Relaxed structures: P21/c TaON(100) on P63mc CdSe(11-20)

2 cells of TaON(100) on 1 of CdSe(11-20), with [01-1] along [0001]; the film is strained by +4.2% and −2.6% in the plane and −0.3% along its normal. The learned potential PET-MAD placed the film on the substrate, for up to three pairs of terminations. DFT then relaxed up to 6 Å on each side of the interface, with the rest of the substrate held and the rest of the film rigid, and the same atoms of each slab alone.

The interface (22 Cd, 32 N, 32 O, 22 Se and 32 Ta atoms), relaxed in r2SCAN+rVV10:
140
Lattice="7.0487 0 0 0 7.4971 0 0 0 56" pbc="T T F"
Se 0.739 2.359 6.849
Se 4.264 5.131 6.849
Cd 3.142 2.926 7.546
Cd 6.669 4.565 7.544
Cd 7.027 1.241 9.091
Cd 3.5 6.252 9.09
Se 4.348 1.275 9.185
Se 0.823 6.218 9.184
Se 0.837 2.482 11.298
Se 4.361 5.013 11.299
Cd 3.493 2.511 11.365
Cd 7.017 4.984 11.366
Se 4.394 1.25 13.485
Cd 7.047 1.25 13.485
Se 0.87 6.248 13.485
Cd 3.523 6.248 13.485
Se 0.87 2.499 15.65
Cd 3.523 2.499 15.65
Se 4.394 4.998 15.65
Cd 7.047 4.998 15.65
Se 4.394 1.25 17.814
Cd 7.047 1.25 17.814
Se 0.87 6.248 17.814
Cd 3.523 6.248 17.814
Se 0.87 2.499 19.978
Cd 3.523 2.499 19.978
Se 4.394 4.998 19.978
Cd 7.047 4.998 19.978
Se 4.394 1.25 22.142
Cd 7.047 1.25 22.142
Se 0.87 6.248 22.142
Cd 3.523 6.248 22.142
Cd 7.019 4.925 24.233
Se 0.868 2.434 24.346
Cd 3.511 2.57 24.251
Se 4.374 5.064 24.349
Se 4.476 1.351 26.394
Se 0.859 6.093 26.419
Cd 0.071 1.092 26.529
Cd 3.477 6.422 26.487
Cd 6.782 4.515 28.208
Cd 3.477 2.833 28.311
Se 0.943 2.245 28.727
Se 4.277 5.28 28.709
O 3.646 1.617 30.221
O 0.057 5.402 30.251
O 2.024 7.05 30.321
O 5.608 3.261 30.396
Ta 1.962 1.143 31.333
Ta 5.48 4.895 31.403
Ta 5.07 1.675 31.511
Ta 1.539 5.451 31.478
N 1.778 3.432 32.039
N 0.079 1.479 32.095
N 3.592 5.237 32.097
N 5.305 7.16 32.051
N 3.477 1.402 32.737
N 1.695 7.069 32.745
N 5.216 3.322 32.783
N 7.019 5.157 32.752
Ta 0.183 3.159 33.381
Ta 3.319 3.545 33.418
Ta 3.699 6.91 33.386
Ta 6.857 7.293 33.421
O 6.464 1.432 34.51
O 1.739 2.717 34.516
O 2.936 5.183 34.511
O 5.265 6.465 34.518
O 2.94 0.2 35.145
O 4.108 2.678 35.15
O 6.47 3.949 35.149
O 0.588 6.435 35.151
Ta 2.519 1.835 36.242
Ta 6.043 5.584 36.242
Ta 5.705 2.205 36.269
Ta 2.18 5.954 36.269
N 5.89 0.255 36.979
N 0.656 2.082 37.014
N 2.366 4.003 36.979
N 4.18 5.83 37.014
N 2.256 0.128 37.515
N 5.78 3.876 37.515
N 4.071 1.955 37.55
N 0.546 5.704 37.55
Ta 4.257 0.002 38.262
Ta 0.394 0.373 38.288
Ta 0.733 3.751 38.262
Ta 3.918 4.122 38.288
O 7.048 2.024 39.398
O 2.318 3.322 39.401
O 3.523 5.772 39.398
O 5.842 7.07 39.401
O 3.478 0.782 40.009
O 4.676 3.234 40.003
O 7.002 4.531 40.009
O 1.152 6.982 40.003
Ta 3.079 2.432 41.117
Ta 6.265 2.802 41.145
Ta 6.604 6.18 41.117
Ta 2.741 6.551 41.145
N 6.451 0.851 41.854
N 1.217 2.678 41.889
N 2.927 4.6 41.854
N 4.741 6.427 41.889
N 2.817 0.724 42.39
N 4.631 2.552 42.425
N 6.341 4.473 42.39
N 1.107 6.3 42.425
Ta 4.818 0.599 43.137
Ta 1.293 4.347 43.137
Ta 0.954 0.97 43.163
Ta 4.479 4.718 43.163
O 6.413 0.132 44.248
O 0.53 2.618 44.244
O 2.889 3.88 44.248
O 4.055 6.367 44.244
O 1.718 0.077 44.893
O 4.035 1.367 44.908
O 5.242 3.826 44.893
O 0.511 5.115 44.908
Ta 3.679 2.992 46.002
Ta 6.803 3.41 46.033
Ta 0.155 6.741 46.002
Ta 3.278 7.159 46.033
N 7.008 1.41 46.629
N 1.778 3.23 46.637
N 3.483 5.159 46.629
N 5.302 6.979 46.637
N 3.408 1.295 47.363
N 5.2 3.132 47.372
N 6.932 5.043 47.363
N 1.676 6.88 47.372
Ta 5.476 1.069 47.951
Ta 1.462 1.633 47.977
Ta 1.952 4.817 47.951
Ta 4.986 5.381 47.977
O 6.98 1.167 49.138
O 1.523 3.203 49.069
O 3.455 4.915 49.138
O 5.048 6.952 49.069

The strained slab of P21/c TaON(100) alone (32 N, 32 O and 32 Ta atoms), relaxed in r2SCAN+rVV10:
96
Lattice="7.0487 0 0 0 7.4971 0 0 0 32" pbc="T T F"
O 3.525 1.669 6.583
O 5.515 3.317 6.642
O 0 5.417 6.583
O 1.99 7.066 6.642
Ta 1.991 1.124 7.722
Ta 5.516 4.872 7.722
Ta 5.021 1.7 7.761
Ta 1.496 5.449 7.761
N 0.066 1.486 8.343
N 1.771 3.42 8.344
N 3.59 5.234 8.343
N 5.296 7.168 8.344
N 3.5 1.39 9.086
N 5.216 3.304 9.07
N 7.024 5.138 9.086
N 1.691 7.053 9.07
Ta 0.182 3.144 9.682
Ta 3.319 3.547 9.71
Ta 3.707 6.893 9.682
Ta 6.843 7.296 9.71
O 6.472 1.422 10.8
O 1.74 2.708 10.813
O 2.947 5.171 10.8
O 5.265 6.456 10.813
O 4.109 2.674 11.45
O 0.584 6.423 11.45
O 2.94 0.185 11.45
O 6.464 3.934 11.45
Ta 2.516 1.826 12.539
Ta 6.041 5.575 12.539
Ta 5.702 2.196 12.566
Ta 2.178 5.945 12.566
N 5.888 0.246 13.275
N 0.653 2.073 13.311
N 2.363 3.994 13.275
N 4.178 5.821 13.311
N 2.253 0.119 13.811
N 4.068 1.946 13.847
N 5.778 3.867 13.811
N 0.544 5.695 13.847
Ta 0.391 0.364 14.585
Ta 0.73 3.742 14.558
Ta 3.916 4.113 14.585
Ta 4.255 7.49 14.558
O 7.045 2.014 15.694
O 2.315 3.313 15.698
O 3.521 5.763 15.694
O 5.84 7.061 15.698
O 3.475 0.773 16.306
O 4.674 3.225 16.3
O 7 4.522 16.306
O 1.15 6.973 16.3
Ta 3.077 2.423 17.414
Ta 6.263 2.793 17.441
Ta 6.601 6.171 17.414
Ta 2.739 6.541 17.441
N 6.448 0.842 18.151
N 1.214 2.669 18.186
N 2.924 4.591 18.151
N 4.739 6.418 18.186
N 2.814 0.715 18.686
N 4.629 2.543 18.722
N 6.339 4.464 18.686
N 1.105 6.291 18.722
Ta 4.815 0.59 19.433
Ta 1.291 4.338 19.433
Ta 0.952 0.961 19.46
Ta 4.476 4.709 19.46
O 6.411 0.123 20.545
O 0.528 2.609 20.541
O 2.886 3.871 20.545
O 4.052 6.358 20.541
O 1.715 0.068 21.189
O 4.033 1.358 21.204
O 5.239 3.817 21.189
O 0.508 5.106 21.204
Ta 3.677 2.983 22.298
Ta 6.8 3.401 22.33
Ta 0.153 6.732 22.298
Ta 3.276 7.15 22.33
N 7.005 1.401 22.925
N 1.776 3.221 22.934
N 3.481 5.15 22.925
N 5.3 6.969 22.934
N 3.406 1.286 23.66
N 5.198 3.123 23.668
N 6.93 5.034 23.66
N 1.674 6.871 23.668
Ta 5.473 1.06 24.248
Ta 1.949 4.808 24.248
Ta 1.459 1.624 24.274
Ta 4.984 5.372 24.274
O 6.977 1.158 25.434
O 1.521 3.194 25.366
O 3.453 4.906 25.434
O 5.045 6.942 25.366
